Relaxed crystal structures

La3BiO6 (Pbca), no spin, relaxed in r2SCAN:
{"group": "Pbca", "cell": {"a": 11.301, "b": 11.335, "c": 11.359}, "sites": [["La", "8c", 0.2482, 0.2528, 0.2491], ["Bi", "8c", 0.9689, 0.0073, 0.2554], ["La", "8c", 0.2513, 0.9727, -0.001], ["La", "8c", -0.0013, 0.2471, 0.971], ["O", "8c", 0.3879, 0.1483, 0.3775], ["O", "8c", 0.3745, 0.3876, 0.1443], ["O", "8c", 0.1583, 0.3687, 0.3999], ["O", "8c", 0.8944, 0.6453, 0.8791], ["O", "8c", 0.8847, 0.8942, 0.6541], ["O", "8c", 0.6446, 0.8821, 0.8831]]}
